Relaxed structures: P4/mmm NbIr(110) on Fm-3m TaN(100)

5 cells of NbIr(110) on 8 of TaN(100), with [2-21] along [001]; the film is strained by +1.8% and −2.7% in the plane and +1.0% along its normal. The learned potential PET-MAD placed the film on the substrate, for up to three pairs of terminations. DFT then relaxed up to 6 Å on each side of the interface, with the rest of the substrate held and the rest of the film rigid, and the same atoms of each slab alone.

The interface (30 Ir, 48 N, 30 Nb and 48 Ta atoms), relaxed in r2SCAN+rVV10:
156
Lattice="6.2063 6.2063 0 -6.2063 6.2063 0 0 0 38.4" pbc="T T F"
N -0.277 3.003 7.203
N 2.826 3.003 7.203
N -3.381 6.106 7.203
N -0.277 6.106 7.203
N 2.826 6.106 7.203
N 5.929 6.106 7.203
N -0.277 9.209 7.203
N 2.826 9.209 7.203
Ta 1.272 1.448 7.564
Ta -1.831 4.551 7.564
Ta 1.272 4.551 7.564
Ta 4.376 4.551 7.564
Ta -1.831 7.654 7.564
Ta 1.272 7.654 7.564
Ta 4.376 7.654 7.564
Ta 1.272 10.757 7.564
Ta -0.238 3.025 9.489
Ta 2.865 3.025 9.489
Ta -3.341 6.128 9.489
Ta -0.238 6.128 9.489
Ta 2.865 6.128 9.489
Ta 5.969 6.128 9.489
Ta -0.238 9.231 9.489
Ta 2.865 9.231 9.489
N 1.314 1.476 9.741
N -1.789 4.58 9.741
N 1.314 4.58 9.741
N 4.418 4.579 9.741
N -1.789 7.683 9.741
N 1.314 7.683 9.741
N 4.418 7.683 9.741
N 1.314 10.786 9.741
N -0.301 3.011 11.744
N 2.802 3.011 11.744
N -3.404 6.114 11.744
N -0.301 6.114 11.744
N 2.802 6.114 11.744
N 5.905 6.114 11.744
N -0.301 9.217 11.744
N 2.802 9.217 11.744
Ta 1.259 1.462 11.955
Ta -1.844 4.565 11.955
Ta 1.259 4.565 11.955
Ta 4.362 4.565 11.955
Ta -1.844 7.668 11.955
Ta 1.259 7.668 11.955
Ta 4.362 7.668 11.955
Ta 1.259 10.771 11.955
Ta -3.366 5.988 13.946
Ta 2.895 9.332 13.933
N 1.476 1.534 14.012
Ta -0.324 2.889 13.968
Ta 3.024 3.039 14.004
N 4.384 4.82 13.983
Ta -0.124 6.07 13.989
Ta 2.628 6.139 14.002
Ta 6.028 6.255 13.981
N 1.237 7.877 14.019
Ta -0.452 9.249 13.993
N 1.29 4.365 14.175
N -1.8 7.494 14.166
N 4.259 7.604 14.193
N 1.185 10.728 14.191
N -1.706 4.568 14.255
Ta 4.37 4.441 16.04
Ta 1.163 1.418 16.112
Ta 1.253 7.521 16.111
N -0.273 3.046 16.201
N 2.765 2.982 16.231
N 5.921 6.025 16.22
N -3.371 6.145 16.199
N 2.901 6.1 16.226
N 2.808 9.147 16.166
N -0.345 6.072 16.254
N -0.223 9.187 16.254
Ta 1.27 4.575 16.379
Ta -1.812 7.686 16.389
Ta 4.409 7.676 16.423
Ta 1.352 10.77 16.415
Ta -1.865 4.518 16.482
N 1.296 1.454 18.14
N 4.392 4.56 18.081
N 1.285 7.678 18.153
Ta -0.282 2.923 18.493
Ta 2.679 5.898 18.532
Ta -0.158 6.087 18.546
Ta -3.365 6.16 18.495
Ta 5.691 6.279 18.537
Ta -3.127 9.065 18.535
Ta 2.747 9.296 18.506
N 1.316 4.251 18.55
N -1.513 7.665 18.576
N 4.053 7.663 18.59
Ta -0.123 9.435 18.573
N 1.22 11.086 18.589
N -1.783 4.575 18.704
Nb 3.559 7.211 20.73
Nb 1.74 3.724 20.763
Nb -1.84 4.565 20.821
Ir 4.385 4.57 20.832
Nb -5.386 5.4 20.76
Nb -0.998 8.131 20.761
Ir -0.242 1.981 20.953
Ir 0.745 6.077 20.988
Ir -3.402 7.15 20.952
Ir 1.832 9.262 20.991
Ir 0.07 4.015 22.902
Ir -3.718 5.116 22.91
Ir 5.139 6.34 22.893
Ir -2.601 9.008 22.894
Nb -2.357 2.661 22.954
Nb 2.62 5.338 22.992
Nb -1.285 6.468 22.953
Ir 1.267 7.678 23.013
Nb -0.073 10.016 22.992
Nb 1.28 1.453 23.065
Nb -1.825 4.571 24.941
Ir -0.552 2.084 24.978
Ir 4.378 4.568 24.981
Ir 0.654 5.811 24.994
Ir -3.1 7.052 24.981
Nb 3.176 7.074 24.998
Nb -0.624 8.272 24.997
Ir 1.903 9.53 24.994
Nb 1.895 3.399 25.06
Nb -5.551 5.734 25.06
Nb 1.276 1.467 27.038
Nb -2.448 2.708 27.038
Ir 0.035 3.947 27.027
Ir -3.689 5.188 27.027
Nb 2.517 5.191 27.038
Nb -1.207 6.432 27.038
Ir 5 6.429 27.027
Ir 1.277 7.671 27.027
Ir -2.447 8.912 27.027
Nb 0.035 10.156 27.038
Ir -0.587 2.087 29.09
Nb 1.901 3.33 29.066
Nb -1.822 4.571 29.066
Ir 4.378 4.57 29.09
Nb -5.546 5.812 29.066
Ir 0.654 5.811 29.09
Ir -3.07 7.053 29.09
Nb 3.143 7.053 29.066
Nb -0.581 8.295 29.066
Ir 1.895 9.535 29.09
Ir 0.04 3.947 31.045
Ir -3.684 5.189 31.045
Ir 5.005 6.43 31.045
Ir 1.282 7.671 31.045
Ir -2.442 8.912 31.045
Nb 1.28 1.47 31.129
Nb -2.443 2.712 31.129
Nb 2.522 5.194 31.129
Nb -1.202 6.435 31.129
Nb 0.039 10.159 31.129

The strained slab of P4/mmm NbIr(110) alone (30 Ir and 30 Nb atoms), relaxed in r2SCAN+rVV10:
60
Lattice="6.2063 6.2063 0 -6.2063 6.2063 0 0 0 24" pbc="T T F"
Nb -0.975 8.28 6.827
Nb 1.853 3.628 6.888
Nb -2.142 4.832 6.91
Nb 3.38 6.957 6.87
Nb 0.624 11.772 6.881
Ir -0.178 1.84 7.015
Ir 4.428 4.528 7.03
Ir 0.747 6.028 7.031
Ir -3.271 7.132 7.02
Ir 2.056 9.383 7.025
Nb -2.322 2.685 8.909
Ir 0.042 4 8.869
Ir -3.72 5.175 8.965
Nb 2.541 5.238 9.039
Ir 5.043 6.391 8.983
Nb -1.189 6.456 8.965
Ir 1.306 7.693 8.996
Ir -2.502 8.94 8.982
Nb 0.061 10.048 9.001
Nb 1.282 1.478 9.092
Ir -0.563 2.093 10.991
Nb -1.818 4.565 10.973
Ir 4.397 4.565 11.007
Ir 0.65 5.82 11.007
Ir -3.063 7.043 11.003
Nb 3.151 7.054 11.002
Nb -0.594 8.304 10.997
Ir 1.941 9.532 11.002
Nb 1.9 3.388 11.059
Nb -5.558 5.76 11.079
Ir 0.042 3.95 13.046
Ir -3.682 5.191 13.046
Ir 5.007 6.432 13.046
Ir 1.283 7.673 13.046
Ir -2.44 8.915 13.046
Nb 1.283 1.47 13.056
Nb -2.441 2.711 13.056
Nb 2.524 5.194 13.056
Nb -1.2 6.435 13.056
Nb 0.042 10.159 13.056
Ir -0.58 2.09 15.108
Nb 1.908 3.333 15.084
Nb -1.815 4.574 15.084
Ir 4.385 4.573 15.108
Nb -5.539 5.815 15.084
Ir 0.661 5.814 15.108
Ir -3.062 7.055 15.108
Nb 3.15 7.056 15.084
Nb -0.574 8.297 15.084
Ir 1.903 9.538 15.108
Nb 1.287 1.473 17.148
Nb -2.437 2.714 17.148
Ir 0.047 3.95 17.063
Ir -3.677 5.191 17.063
Nb 2.529 5.197 17.148
Nb -1.195 6.438 17.148
Ir 5.012 6.433 17.063
Ir 1.289 7.674 17.063
Ir -2.435 8.915 17.063
Nb 0.046 10.162 17.148
